Relaxed structures: amorphous SiO2/HfO2 with an oxide layer of 75% In and 25% Po

Each slab has the added oxide between SiO2 below and HfO2 above. Learned potentials melted, quenched and relaxed it. DFT then relaxed only its middle, for up to 12 steps.

A slab (Hf24In6O109Po2Si24), relaxed in r2SCAN:
165
Lattice="10.5 0 0 0 10.5 0 0 0 29" pbc="T T F"
O 8.34 2.939 5.126
O 9.342 5.638 5.365
O 2.795 9.296 5.556
O 4.373 0.968 5.714
O 0.444 3.66 5.724
O 0.24 7.899 5.689
Si 9.357 4.074 5.812
O 2.63 5.498 5.83
O 7.881 7.636 6.086
O 5.598 9.187 6.136
Si 9.432 7.019 6.233
O 2.979 3.093 6.33
O 5.832 3.13 6.254
Si 4.148 9.952 6.261
O 5.072 6.774 6.423
Si 1.552 8.604 6.429
Si 7.42 2.819 6.534
Si 1.805 4.212 6.455
Si 4.413 2.364 6.562
Si 6.339 7.835 6.7
Si 3.541 6.37 6.878
O 8.438 3.956 7.21
O 2.469 7.542 7.293
O 0.802 9.751 7.292
O 7.462 1.465 7.467
O 9.897 6.681 7.773
O 1.189 4.68 7.912
O 3.784 10.035 7.854
O 4.423 2.023 8.15
O 3.766 5.393 8.153
O 6.7 7.83 8.278
Si 0.62 0.262 8.531
O 9.77 1.144 8.518
O 1.883 1.278 8.532
Si 3.447 0.871 8.715
Si 0.252 5.694 8.773
Si 8.202 1.289 8.922
O 7.731 10.206 9.337
O 1.247 6.807 9.399
Si 4.238 5.286 9.727
Si 7.015 8.746 9.681
O 0.396 9.844 9.853
O 10.016 4.993 10.036
O 5.797 5.169 10.023
O 7.957 2.332 10.087
O 3.855 0.66 10.242
O 3.33 4.081 10.425
O 3.675 6.634 10.471
O 7.765 7.643 10.605
O 5.723 9.314 10.632
Si 2.163 7.096 10.673
Si 5.053 0.177 11.214
O 2.22 8.614 11.15
In 7.31 5.743 11.309
Si 0.939 9.57 11.33
Si 0.156 5.102 11.546
O 6.083 1.358 11.562
Si 7.48 2.23 11.665
O 1.251 6.302 11.789
O 1.493 0.479 11.91
O 1.057 3.784 11.865
Si 2.714 3.791 11.893
O 7.354 3.784 12.165
O 10.37 8.979 12.402
O 3.223 2.378 12.484
O 9.395 5.557 12.454
O 8.577 1.432 12.56
O 4.104 10.389 12.592
Si 2.764 0.87 12.845
O 3.249 4.898 12.947
O 3.532 7.503 13.604
O 6.881 7.411 13.732
In 9.952 7.126 13.766
In 5.207 8.636 13.894
Po 9.791 0.249 14.014
Si 2.914 6.099 14.006
O 2.112 0.802 14.313
O 6.25 10.367 14.302
O 1.319 6.234 14.483
O 6.352 2.531 14.603
Po 8.152 3.937 14.842
O 6.435 5.027 14.87
O 9.35 8.886 14.889
Si 6.716 1.053 15.232
O 8.867 5.927 15.203
O 8.398 1.22 15.251
In 4.846 3.763 15.436
O 3.466 5.379 15.401
Hf 7.017 6.915 15.706
O 0.858 3.497 15.759
O 3.784 2.093 16.001
O 5.267 8.162 16.029
O 0.231 0.416 16.071
Hf 1.828 1.785 16.073
Hf 1.467 5.429 16.475
O 6.297 1.081 16.785
O 8.204 3.495 16.915
O 0.448 7.246 16.938
Hf 9.726 8.857 17.022
O 8.099 7.739 17.248
O 6.391 5.851 17.31
O 2.922 0.112 17.405
In 9.364 1.809 17.366
O 2.787 4.07 17.481
O 2.936 6.869 17.498
O 5.304 3.575 17.579
Hf 4.157 8.646 17.661
O 8.607 10.423 17.682
Hf 4.612 1.531 17.904
O 0.842 1.914 18.202
Hf 4.453 5.442 18.191
O 0.623 5.153 18.424
O 5.296 10.097 18.49
O 0.385 9.225 18.706
O 5.165 7.439 18.781
Hf 6.997 3.684 18.977
Hf 7.137 6.92 19.037
In 1.399 7.199 19.026
Hf 1.781 0.091 19.097
Hf 7.162 0.164 19.066
Hf 1.739 3.679 19.113
O 5.933 1.92 19.359
O 8.411 1.968 19.398
O 3.067 1.845 19.482
O 8.295 5.306 19.507
O 2.899 8.895 19.479
O 7.91 8.8 19.612
O 5.751 5.14 19.653
O 3.016 5.259 19.657
O 1.84 0.091 21.194
O 7.091 0.09 21.184
O 1.84 3.589 21.193
O 7.091 3.589 21.183
O 1.841 7.088 21.195
O 7.092 7.089 21.183
O 4.365 0.085 21.389
O 9.617 0.085 21.385
O 4.366 3.585 21.389
O 9.618 3.586 21.384
O 4.366 7.084 21.387
O 9.619 7.086 21.382
Hf 3.252 1.835 21.681
Hf 8.505 1.835 21.669
Hf 3.252 5.334 21.68
Hf 8.505 5.335 21.668
Hf 3.254 8.835 21.679
Hf 8.505 8.835 21.668
Hf 0.588 0.084 22.776
Hf 5.842 0.084 22.771
Hf 0.588 3.584 22.776
Hf 5.842 3.584 22.77
Hf 0.587 7.084 22.776
Hf 5.841 7.084 22.77
O 7.135 1.837 23.141
O 7.134 5.337 23.139
O 7.134 8.836 23.138
O 1.882 1.838 23.153
O 4.695 1.834 23.202
O 9.941 1.835 23.197
O 1.882 5.335 23.152
O 4.694 5.335 23.201
O 9.941 5.336 23.198
O 1.882 8.837 23.15
O 4.694 8.834 23.201
O 9.94 8.834 23.198

A slab (Hf24In6O109Po2Si24), relaxed in r2SCAN:
165
Lattice="10.5 0 0 0 10.5 0 0 0 29" pbc="T T F"
O 9.453 3.037 5.346
O 6.88 1.986 5.356
O 0.9 5.006 5.45
O 8.8 5.603 5.571
O 7.811 8.13 5.591
O 8.746 0.333 5.729
O 3.539 5.602 5.747
O 6.226 5.941 5.85
Si 8.409 1.913 5.932
O 4.389 0.881 6.009
Si 9.922 4.499 5.966
O 1.839 7.519 5.96
O 4.967 3.49 6.055
Si 2.026 5.938 6.213
Si 7.684 6.596 6.193
Si 5.539 1.998 6.279
O 10.185 8.838 6.279
Si 8.664 9.329 6.34
O 2.057 10.131 6.261
Si 4.941 5.082 6.366
Si 1.22 8.806 6.703
Si 3.386 0.126 7.05
O 8.416 2.32 7.503
O 10.035 4.465 7.595
O 3.985 9.291 7.736
O 5.978 1.661 7.825
O 1.813 5.718 7.814
O 7.998 6.759 7.807
O 8.048 9.364 7.86
O 4.933 5.23 7.969
O 3.024 1.074 8.294
O 1.264 8.725 8.324
O 1.68 3.224 8.392
Si 0.859 4.606 8.509
O 5.887 7.891 8.518
Si 7.259 2.281 8.619
Si 7.469 8.053 8.659
Si 4.512 8.521 9.037
Si 1.871 1.848 9.197
O 6.955 3.686 9.305
Si 4.408 5.697 9.436
O 0.272 1.463 9.466
O 3.685 7.204 9.485
O 8.008 1.284 9.709
Si 0.745 8.986 9.838
O 9.818 9.74 9.861
O 0.362 4.935 9.983
O 3.285 4.754 10.083
Si 9.481 0.801 10.199
O 7.965 7.91 10.162
O 4.897 9.584 10.188
O 2.537 1.784 10.637
O 5.63 5.844 10.613
O 0.25 7.618 10.659
O 1.873 9.707 10.739
In 7.804 4.611 10.827
Si 9.132 7.535 11.227
In 1.481 5.802 11.422
In 3.42 3.28 11.556
O 8.989 6.009 11.636
O 9.356 0.894 11.84
Si 5.202 9.591 11.775
Si 5.235 6.454 12.149
O 5.391 8.058 12.21
Si 2.33 10.14 12.279
O 6.513 10.418 12.276
O 5.172 2.709 12.397
O 3.949 10.414 12.398
O 3.719 6.03 12.454
O 8.945 8.523 12.474
O 7.772 3.653 12.617
O 1.852 4.111 12.578
O 1.55 0.78 13.074
O 6.395 5.869 13.11
O 2.203 8.721 13.052
Po 8.314 10.304 13.245
O 1.049 6.532 13.636
Si 7.245 4.627 13.763
In 2.639 5.186 14.134
Po 5.253 1.992 14.235
Si 1.376 8.027 14.252
O 0.114 8.996 14.642
O 6.133 3.843 14.726
In 0.554 0.994 14.823
O 7.155 1.335 14.779
O 8.372 5.134 14.803
O 3.671 3.432 15.052
O 0.818 3.089 15.235
O 4.084 5.997 15.354
O 7.784 8.826 15.446
O 5.024 9.054 15.377
O 2.172 7.867 15.664
O 9.339 0.536 15.873
O 2.386 0.774 16.204
Si 6.391 9.07 16.245
Hf 2.29 2.745 16.428
Hf 9.602 8.646 16.433
Hf 4.954 4.536 16.512
Hf 3.971 7.695 16.545
Hf 8.605 5.129 16.737
Hf 7.727 1.523 16.885
O 6.701 5.423 16.973
O 10.003 6.635 16.998
O 6.088 2.685 17.122
O 6.008 7.905 17.292
O 6.447 10.392 17.253
O 8.962 3.289 17.438
O 0.408 9.66 17.615
O 3.624 3.608 17.711
O 4.395 6.129 17.869
O 1.169 2.267 17.984
Hf 2.105 0.191 18.147
O 3.474 9.113 18.062
O 8.588 8.677 18.174
O 8.782 1.074 18.694
O 8.261 5.902 18.829
Hf 6.178 6.327 18.856
O 3.706 0.96 19.008
Hf 10.129 2.614 19.098
In 4.966 2.702 19.139
Hf 5.167 9.882 19.09
Hf 10.096 6.357 19.209
Hf 9.696 9.813 19.295
O 0.352 4.541 19.531
O 0.692 0.781 19.733
O 6.136 0.988 19.73
O 5.942 4.498 19.674
O 0.437 8.079 19.726
O 5.996 8.14 19.769
O 4.688 2.766 21.345
O 9.937 2.761 21.337
O 4.688 6.266 21.344
O 9.936 6.264 21.337
O 4.689 9.768 21.345
O 9.938 9.766 21.341
O 1.968 2.767 21.532
O 7.217 2.768 21.539
O 1.967 6.265 21.537
O 7.217 6.269 21.544
O 1.969 9.765 21.536
O 7.218 9.77 21.539
Hf 0.853 1.015 21.818
Hf 6.102 1.019 21.828
Hf 0.855 4.514 21.819
Hf 6.105 4.518 21.829
Hf 0.855 8.015 21.82
Hf 6.106 8.02 21.827
Hf 3.439 2.765 22.928
Hf 8.693 2.765 22.926
Hf 3.441 6.264 22.929
Hf 8.695 6.266 22.928
Hf 3.441 9.765 22.928
Hf 8.692 9.768 22.928
O 2.296 1.018 23.344
O 4.738 1.016 23.305
O 9.991 1.016 23.297
O 2.296 4.515 23.349
O 4.739 4.517 23.303
O 9.991 4.514 23.294
O 4.739 8.015 23.3
O 9.991 8.011 23.297
O 7.547 1.019 23.353
O 7.549 4.516 23.355
O 2.296 8.016 23.35
O 7.549 8.022 23.354

A slab (Hf24In6O109Po2Si24), relaxed in r2SCAN:
165
Lattice="10.5 0 0 0 10.5 0 0 0 30" pbc="T T F"
O 8.882 0.385 5.425
O 0.942 1.291 5.519
O 0.524 9.231 5.648
O 6.196 0.616 5.738
O 3.593 0.827 5.652
O 0.556 6.672 5.88
Si 10.387 0.167 6.005
O 7.774 2.646 6.218
O 2.601 3.229 6.161
Si 7.65 1.052 6.271
Si 2.325 1.642 6.262
O 9.667 4.363 6.377
O 2.803 8.039 6.384
Si 1.197 8.036 6.501
Si 4.857 0.524 6.636
O 7.023 5.058 6.641
O 5.389 7.23 6.567
Si 0.125 5.529 6.946
Si 8.195 3.984 6.997
O 4.294 5.002 6.972
Si 5.708 5.776 7.229
Si 4.173 8.086 7.245
O 4.696 9.592 7.337
Si 2.924 4.26 7.376
O 10.269 0.291 7.616
O 1.544 5.079 7.606
O 7.701 0.554 7.823
O 2.305 1.253 7.865
O 4.858 1.587 7.894
O 9.619 6.216 8.04
O 0.794 8.129 8.098
O 8.791 8.791 8.52
Si 8.999 10.402 8.526
O 8.339 3.732 8.594
O 3.883 7.493 8.739
Si 3.509 1.893 8.771
O 3.242 3.494 8.781
O 5.988 5.991 8.817
Si 9.894 7.629 8.776
Si 4.828 6.662 9.78
O 9.231 0.515 9.99
Si 8.233 4.306 10.115
O 3.487 1.2 10.238
O 10.348 7.272 10.3
O 8.103 5.964 10.473
O 3.906 5.588 10.558
O 9.811 4.396 10.762
O 7.136 3.45 10.857
O 5.474 7.536 10.947
O 2.491 9.165 10.894
Si 9.62 5.999 11.101
Si 3.448 10.408 11.308
O 5.013 9.951 11.537
Si 9.05 0.424 11.606
O 2.008 4.274 11.821
In 0.845 8.569 11.931
Si 3.409 5.067 11.993
O 9.584 9.488 12.08
O 7.62 0.854 12.16
Si 5.514 8.523 12.222
O 10.097 1.587 12.309
O 10.196 6.45 12.542
O 2.731 0.565 12.628
In 2.13 2.439 12.556
O 4.523 4.1 12.706
In 7.198 2.796 12.764
O 3.106 6.326 13.011
O 6.865 7.958 13.02
O 8.079 4.69 13.358
O 4.507 8.493 13.498
O 1.663 8.423 13.909
Si 10.004 1.679 13.951
In 10.079 4.916 13.953
O 0.532 2.978 14.214
Hf 7.161 6.358 14.223
O 3.13 3.036 14.343
Si 2.479 7.044 14.31
Si 4.632 3.9 14.435
O 8.549 2.109 14.497
O 5.841 2.694 14.509
O 0.139 0.355 14.556
O 5.581 5.266 14.56
O 1.343 6.002 14.9
O 6.475 0.037 15.283
Hf 5.187 9.019 15.294
O 8.953 6.117 15.429
Hf 1.522 9.84 15.503
O 3.545 10.256 15.489
O 3.371 7.517 15.612
O 6.424 7.439 15.834
Hf 1.983 3.172 16.047
Po 6.984 1.745 16.105
O 3.95 4.161 16.122
O 10.388 8.671 16.243
O 1.801 1.199 16.367
O 0.407 4.278 16.629
Hf 0.126 6.233 16.653
O 8.601 0.278 17.307
O 5.19 1.874 17.341
Si 9.265 9.292 17.253
Hf 3.605 0.547 17.445
O 4.794 9.253 17.412
In 6.888 6.381 17.629
O 6.703 4.256 17.707
O 1.872 6.51 17.748
Hf 3.593 7.616 17.703
O 8.271 8.082 17.688
O 2.17 9.408 17.684
O 2.759 2.731 17.94
Hf 4.681 3.986 17.968
O 4.822 6.095 18.003
O 9.831 6.122 18.496
O 10.222 2.331 18.716
O 10.145 9.441 18.683
Po 9.115 4.044 19.271
O 3.207 0.643 19.529
Hf 9.155 0.706 19.53
Hf 9.097 7.741 19.635
Hf 1.7 2.435 19.683
O 3.477 4.314 19.668
O 3.248 7.886 19.702
Hf 1.654 9.42 19.717
O 7.819 2.338 19.831
In 1.731 5.985 19.796
O 7.562 6.288 19.761
O 7.924 9.514 19.986
O 0.659 4.205 20.054
O 0.675 0.667 20.214
O 0.591 7.744 20.259
O 5.189 2.502 20.988
O 5.19 9.52 21.033
O 5.189 6.023 21.087
O 8.629 4.287 21.404
Hf 4.217 0.742 21.544
O 8.662 0.796 21.535
O 2.671 2.475 21.533
Hf 4.25 4.282 21.592
O 2.749 6.012 21.627
O 8.593 7.677 21.578
Hf 4.241 7.767 21.6
O 2.692 9.537 21.589
Hf 7.128 2.51 21.866
Hf 7.127 6.014 21.865
Hf 7.128 9.511 21.869
O 6.237 0.761 22.491
O 0.213 2.501 22.522
O 6.239 4.262 22.484
O 0.212 6.007 22.525
O 6.237 7.761 22.492
O 0.211 9.505 22.534
Hf 9.649 0.759 23.238
Hf 9.651 4.26 23.226
Hf 9.649 7.76 23.234
O 3.29 0.757 23.412
O 3.292 4.261 23.41
O 3.294 7.76 23.422
Hf 1.963 2.506 23.459
Hf 1.964 6.008 23.46
Hf 1.964 9.505 23.464
O 8.435 2.509 23.585
O 8.433 6.004 23.581
O 8.433 9.505 23.591
O 0.924 0.76 24.307
O 0.924 4.255 24.298
O 0.923 7.754 24.306

A slab (Hf24In6O109Po2Si24), relaxed in r2SCAN:
165
Lattice="10.5 0 0 0 10.5 0 0 0 29" pbc="T T F"
O 8.595 2.858 5.193
O 0.786 3.398 5.369
O 10.207 0.818 5.457
O 5.875 2.416 5.514
O 2.65 5.409 5.531
O 3.262 2.797 5.667
O 3.583 8.041 5.741
O 1.741 9.798 5.733
Si 10.053 2.413 5.795
O 4.184 0.282 5.953
Si 7.246 3.088 6.094
Si 2.167 3.931 6.072
Si 4.482 1.883 6.198
O 9.866 8.601 6.151
O 5.073 6.066 6.305
Si 3.532 6.531 6.345
O 7.477 7.368 6.343
Si 3.209 9.513 6.328
Si 0.245 10.005 6.267
O 7.181 4.684 6.376
Si 6.567 6.095 6.879
Si 8.673 8.107 7.175
O 10.048 2.59 7.405
O 7.49 2.323 7.503
O 2.063 4.099 7.706
O 4.572 2.184 7.787
O 2.935 6.519 7.865
O 3.147 9.309 7.931
O 0.291 10.341 7.857
O 8.343 9.506 7.97
Si 8.811 2.454 8.425
O 8.938 7.068 8.444
O 6.499 6.269 8.5
Si 2.335 5.307 8.777
Si 9.527 10.202 8.867
Si 4.783 1.809 9.33
O 4.809 0.195 9.445
O 9 1.138 9.36
O 8.718 3.711 9.427
Si 7.651 6.896 9.478
Si 3.454 9.767 9.47
O 3.599 4.92 9.724
O 1.044 5.437 9.739
O 2.186 0.216 9.97
O 6.052 2.501 10.05
O 9.967 9.196 10.032
O 1.03 2.791 10.097
O 7.068 8.22 10.164
O 3.566 2.314 10.289
Si 2.117 1.697 10.638
O 3.857 8.658 10.6
O 8.014 5.864 10.671
Si 0.909 4.236 10.854
Si 8.55 4.37 10.89
Si 3.669 4.933 11.332
O 1.596 8.354 11.408
Si 0.077 8.911 11.488
Si 6.049 2.946 11.623
O 10.007 4.378 11.623
In 5.81 8.524 11.665
O 3.787 6.454 11.836
O 7.521 3.6 11.876
O 4.936 4.118 11.911
O 2.19 4.421 11.872
O 1.81 1.712 12.223
Si 2.956 7.847 12.214
O 10.485 10.345 12.227
O 9.633 7.873 12.297
O 5.843 1.669 12.582
O 4.24 8.607 13.06
Si 0.863 0.808 13.185
O 7.168 8.522 13.266
O 2.079 7.3 13.563
Si 8.658 7.976 13.611
O 1.943 10.377 13.955
O 10.367 1.584 14.191
O 8.568 6.451 14.238
Po 6.175 1.41 14.686
O 9.492 8.94 14.678
Po 2.118 5.299 14.799
O 4.321 1.966 15.018
In 1.175 8.581 14.966
In 4.667 8.035 15.134
O 3.883 5.957 15.272
Hf 7.46 5.441 15.495
O 6.785 3.506 15.562
In 9.536 0.419 15.681
In 3.037 0.501 15.698
O 5.618 10.052 15.657
O 6.221 6.842 15.927
O 3.051 8.945 15.949
O 1.036 6.649 15.965
O 1.936 3.801 16.265
O 0.85 10.223 16.321
O 7.781 0.864 16.613
O 7.934 5.45 17.388
O 2.56 1.249 17.654
In 6.393 3.225 17.658
Hf 6.441 10.141 17.704
O 5.362 1.446 17.806
O 7.606 8.44 17.766
O 5.088 8.481 17.822
O 10.433 1.588 17.892
O 10.418 4.863 17.884
O 5.332 4.985 17.937
O 10.269 8.502 17.934
Hf 1.24 3.239 18.009
Hf 0.93 6.717 18.015
Hf 6.355 6.819 18.099
Hf 1.204 10.107 18.32
O 2.412 5.54 18.541
O 2.2 8.249 18.512
O 7.964 3.185 18.999
O 7.906 10.443 19.232
Hf 3.93 1.468 19.308
Hf 9.024 4.987 19.319
Hf 8.896 8.521 19.348
Hf 9.122 1.555 19.409
O 2.719 3.145 19.372
Hf 3.992 4.824 19.428
Hf 3.904 8.646 19.443
O 7.767 6.687 19.61
O 2.712 10.346 19.716
O 10.336 6.691 19.813
O 4.928 6.768 19.805
O 5.238 10.221 19.763
O 5.181 3.153 19.883
O 10.382 3.274 19.894
O 10.376 10.255 19.872
O 3.98 1.483 21.509
O 9.23 1.489 21.503
O 3.976 4.987 21.507
O 9.225 4.989 21.504
O 3.979 8.487 21.51
O 9.228 8.48 21.507
O 1.256 1.482 21.705
O 6.508 1.483 21.696
O 1.254 4.983 21.71
O 6.503 4.983 21.697
O 1.256 8.477 21.708
O 6.505 8.484 21.698
Hf 0.141 3.232 21.991
Hf 5.39 3.232 21.988
Hf 0.139 6.73 21.997
Hf 5.389 6.733 21.987
Hf 0.143 10.23 21.99
Hf 5.389 10.234 21.991
Hf 2.727 1.48 23.095
Hf 7.977 1.483 23.087
Hf 2.728 4.981 23.096
Hf 7.974 4.982 23.088
Hf 2.727 8.479 23.097
Hf 7.974 8.482 23.089
O 1.578 3.231 23.521
O 4.02 3.232 23.461
O 6.827 3.233 23.514
O 9.268 3.235 23.459
O 1.58 6.73 23.527
O 4.023 6.733 23.463
O 6.827 6.733 23.512
O 9.269 6.732 23.468
O 1.578 10.229 23.52
O 4.021 10.235 23.466
O 6.828 10.233 23.515
O 9.269 10.236 23.457

A slab (Hf24In6O109Po2Si24), relaxed in r2SCAN:
165
Lattice="10.5 0 0 0 10.5 0 0 0 29" pbc="T T F"
O 2.804 2.815 5.224
O 8.186 3.61 5.205
O 4.209 0.537 5.434
O 5.684 2.677 5.371
O 0.268 4.088 5.545
O 9.304 6.249 5.461
O 7.726 0.898 5.589
O 0.856 7.983 5.646
Si 4.201 2.12 5.797
Si 7.235 2.443 5.879
Si 9.264 4.665 5.878
O 8.827 8.846 5.888
O 6.186 9.282 5.867
O 3.549 8.567 5.954
Si 1.425 3.113 6.115
Si 9.853 7.605 6.198
Si 4.667 9.713 6.255
Si 7.643 9.903 6.28
O 0.707 1.694 6.509
Si 2.077 8.446 6.63
O 1.689 9.894 7.234
O 4.124 2.274 7.402
O 8.797 4.752 7.433
O 7.365 2.613 7.502
O 1.978 3.761 7.5
Si 0.971 0.713 7.792
O 10.065 7.369 7.824
O 4.688 10.034 7.844
O 2.145 7.383 7.862
O 7.71 10.076 7.891
Si 2.926 2.761 8.369
Si 7.881 3.848 8.419
O 10.11 0.345 8.555
O 1.993 1.491 8.799
Si 0.854 7.152 8.827
O 6.698 4.683 9.093
Si 8.725 10.244 9.107
Si 4.605 9.861 9.444
O 0.815 5.726 9.548
O 8.85 3.25 9.598
O 8.713 8.709 9.624
O 3.626 3.346 9.687
O 4.801 8.293 9.933
O 5.723 0.362 10.04
O 0.815 8.222 10.065
O 8.207 0.612 10.387
O 3.263 10.156 10.386
Si 6.683 5.228 10.616
O 7.017 6.799 10.567
Si 7.996 8.009 10.871
Si 3.825 4.054 11.128
Si 1.109 5.39 11.124
Si 6.829 0.239 11.201
Si 9.105 3.559 11.188
O 5.208 4.913 11.164
O 2.697 5.195 11.231
O 0.092 4.191 11.403
O 7.916 4.646 11.502
Po 3.449 8.437 11.552
O 7.07 9.132 11.589
Si 0.296 8.072 11.652
O 9.225 7.678 11.841
O 0.962 6.66 12.12
O 9.063 2.357 12.246
O 3.532 3.05 12.351
O 0.884 9.323 12.433
O 6.35 0.725 12.629
O 4.735 8.572 13.014
Po 10.377 0.915 13.151
O 6.214 3.695 13.325
O 1.92 1.492 13.692
Si 2.583 2.958 13.714
In 6.657 9.089 13.765
O 8.642 10.334 13.836
O 1.449 4.07 13.898
In 5.704 1.986 14.195
In 6.887 5.291 14.22
O 7.604 7.241 14.22
O 4.41 0.487 14.808
O 3.786 3.315 14.856
O 9.934 1.812 14.995
O 8.684 5.082 15.201
In 10.405 3.96 15.258
Hf 8.606 0.301 15.823
O 7.071 1.788 15.805
Hf 9.197 7.051 15.773
O 6.923 9.448 15.773
O 5.385 5.258 15.871
O 0.473 5.957 15.877
O 9.852 8.994 15.857
Si 3.464 0.307 16.093
O 2.341 9.627 16.081
Si 4.149 4.218 16.157
O 2.758 1.638 16.707
O 2.888 4.714 17.047
O 7.624 7.128 17.132
O 4.902 3.4 17.406
Hf 0.895 9.098 17.411
O 4.67 10.498 17.363
O 10.062 0.436 17.456
O 0.072 3.738 17.498
O 7.556 3.861 17.577
Hf 6.288 9.018 17.648
O 7.498 0.307 17.729
O 5.151 7.307 17.699
O 10.2 7.289 17.683
Hf 6.558 2.136 17.796
Hf 6.481 5.609 17.825
In 1.109 1.857 17.945
Hf 1.117 5.742 17.861
O 2.192 7.564 18.034
O 1.98 10.303 18.661
Hf 9.062 3.828 19.115
Hf 8.938 0.269 19.227
Hf 3.726 0.451 19.194
Hf 3.725 3.838 19.153
Hf 3.793 7.188 19.161
O 7.568 8.982 19.234
O 7.838 5.555 19.328
In 8.885 7.371 19.254
O 7.871 2.123 19.353
O 2.602 2.273 19.378
O 2.589 5.47 19.423
O 5.17 2.018 19.511
O 5.152 5.475 19.479
O 10.313 2.022 19.64
O 10.433 5.414 19.558
O 4.746 9.09 19.563
O 10.266 9.164 19.554
O 3.955 0.308 21.271
O 9.207 0.302 21.272
O 3.952 3.797 21.268
O 9.203 3.805 21.271
O 3.957 7.303 21.267
O 9.205 7.301 21.272
O 1.232 0.302 21.469
O 6.485 0.303 21.462
O 1.23 3.803 21.467
O 6.481 3.8 21.465
O 1.233 7.301 21.461
O 6.483 7.303 21.468
Hf 0.118 2.051 21.755
Hf 5.366 2.051 21.755
Hf 0.117 5.552 21.755
Hf 5.37 5.551 21.751
Hf 0.119 9.051 21.756
Hf 5.371 9.053 21.753
Hf 2.705 0.301 22.857
Hf 7.954 0.301 22.855
Hf 2.704 3.8 22.854
Hf 7.951 3.801 22.855
Hf 2.705 7.3 22.85
Hf 7.955 7.301 22.858
O 3.997 2.053 23.231
O 9.246 2.054 23.226
O 3.999 5.551 23.221
O 9.248 5.553 23.23
O 3.999 9.053 23.223
O 9.249 9.051 23.228
O 1.556 2.052 23.282
O 6.805 2.051 23.281
O 1.558 5.554 23.28
O 6.807 5.551 23.28
O 1.558 9.049 23.281
O 6.808 9.055 23.283

A slab (Hf24In6O109Po2Si24), relaxed in r2SCAN:
165
Lattice="10.5 0 0 0 10.5 0 0 0 29" pbc="T T F"
O 7.322 1.73 5.188
O 6.641 9.567 5.268
O 9.236 10.458 5.296
O 0.609 8.67 5.413
O 7.77 4.581 5.505
O 7.495 7.1 5.454
Si 7.697 0.242 5.74
O 1.306 0.767 5.656
O 10.034 6.24 5.719
O 2.22 6.694 5.913
O 4.83 7.526 5.855
Si 6.352 8.117 6
Si 0.179 10.134 5.951
O 3.028 2.708 6.127
Si 7.357 3.101 6.094
Si 8.454 5.959 6.096
O 4.219 4.967 6.216
Si 0.727 7.261 6.213
Si 3.73 6.478 6.48
O 5.844 3.1 6.712
Si 1.938 1.7 6.828
Si 4.263 3.494 6.883
O 8.655 2.882 7.023
O 7.672 0.173 7.374
O 0.671 2.4 7.629
O 6.643 8.289 7.582
O 0.143 10.117 7.581
O 8.443 6.073 7.729
O 0.541 7.594 7.814
O 2.887 0.908 7.915
O 3.634 6.554 8.077
Si 9.725 2.888 8.21
Si 7.491 9.409 8.383
O 3.903 3.24 8.475
Si 0.024 8.908 8.662
O 10.012 4.357 8.845
O 8.917 8.793 8.867
Si 3.661 1.75 9.053
Si 8.6 5.185 9.083
O 5.092 1.056 9.181
O 9.149 1.946 9.407
O 7.556 3.951 9.492
Si 4.119 6.775 9.623
O 6.787 9.742 9.778
O 5.657 6.386 10.041
O 0.778 9.102 10.036
O 3.903 8.295 10.191
O 8.341 6.187 10.326
Si 5.961 0.468 10.386
Si 8.101 2.694 10.429
O 3.09 5.778 10.383
O 2.875 1.779 10.462
O 6.969 1.614 10.902
Si 6.908 6.364 11.111
Si 0.837 9.761 11.514
O 4.97 10.383 11.524
Si 3.898 9.166 11.573
O 0.131 0.643 11.705
O 8.802 3.14 11.802
Si 2.406 5.403 11.769
Si 3.073 2.555 11.87
O 2.065 3.844 11.875
O 2.402 9.688 11.868
O 4.604 3.083 11.974
O 1.055 6.253 12.033
O 7.03 7.682 12.002
O 6.731 5.065 12.136
O 0.023 8.668 12.529
In 9.271 1.51 12.936
O 4.27 8.282 12.868
O 3.47 5.838 12.954
O 2.7 1.651 13.158
Si 0.635 7.291 13.203
In 8.34 8.418 13.319
Po 5.464 4.276 13.469
O 8.157 10.444 13.706
Si 3.513 7.246 13.845
O 9.788 6.729 13.937
O 1.95 7.681 14.062
O 6.478 2.673 14.338
O 10.089 2.584 14.492
In 10.177 4.652 14.559
O 4.796 0.348 14.911
O 1.593 5.004 14.997
Po 3.345 1.741 15.098
O 4.383 7.013 15.146
O 7.075 8.506 15.05
O 6.53 5.136 15.263
Hf 6.732 0.042 15.374
O 1.799 0.727 15.685
Hf 6.265 6.943 16.04
O 8.14 1.401 16.128
Hf 7.333 3.285 16.104
O 8.875 4.522 16.155
In 10.444 1.6 16.361
Hf 2 5.085 16.926
O 3.565 3.812 16.991
O 6.206 10.141 17.204
O 0.726 3.373 17.264
O 7.717 6.768 17.468
O 0.196 6.239 17.575
O 6.184 3.314 17.688
O 2.504 6.888 17.68
O 5.269 7.109 17.732
O 0.235 0.072 17.821
Hf 9.01 5.331 18.073
In 3.715 8.451 18.076
O 3.66 10.489 18.377
O 8.903 3.319 18.537
Hf 3.868 3.474 18.938
O 2.165 4.691 19.1
In 9.055 10.215 19.154
Hf 5.83 10.451 19.15
Hf 1.705 0.142 19.314
O 7.523 1.164 19.33
O 2.313 2.086 19.301
Hf 0.567 3.286 19.305
Hf 1.072 7.004 19.297
Hf 6.571 7.092 19.31
O 7.429 8.91 19.284
Hf 7.059 3.191 19.492
O 2.183 8.677 19.536
O 7.559 5.275 19.554
O 5.1 1.88 19.751
O 4.972 4.876 19.803
O 10.269 5.194 19.827
O 10.159 8.452 19.777
O 5.037 8.58 19.825
O 10.371 1.432 19.896
O 6.262 3.354 21.445
O 6.263 6.851 21.442
O 6.264 10.351 21.444
O 1.013 3.349 21.451
O 1.015 6.855 21.45
O 1.015 10.351 21.455
O 3.732 3.352 21.636
O 8.987 3.353 21.644
O 3.737 6.853 21.644
O 8.985 6.855 21.639
O 3.736 10.355 21.637
O 8.989 10.352 21.645
Hf 4.852 1.604 21.924
Hf 10.104 1.603 21.936
Hf 4.85 5.102 21.926
Hf 10.1 5.106 21.93
Hf 4.853 8.604 21.924
Hf 10.105 8.603 21.935
Hf 2.266 3.351 23.034
Hf 7.513 3.352 23.031
Hf 2.266 6.852 23.035
Hf 7.513 6.852 23.029
Hf 2.271 10.352 23.036
Hf 7.516 10.351 23.03
O 0.972 1.604 23.412
O 6.22 1.605 23.398
O 0.968 5.107 23.402
O 6.216 5.103 23.401
O 0.974 8.601 23.41
O 6.221 8.603 23.398
O 3.416 1.603 23.453
O 8.661 1.602 23.457
O 3.411 5.098 23.455
O 8.659 5.105 23.454
O 3.417 8.606 23.453
O 8.662 8.6 23.457
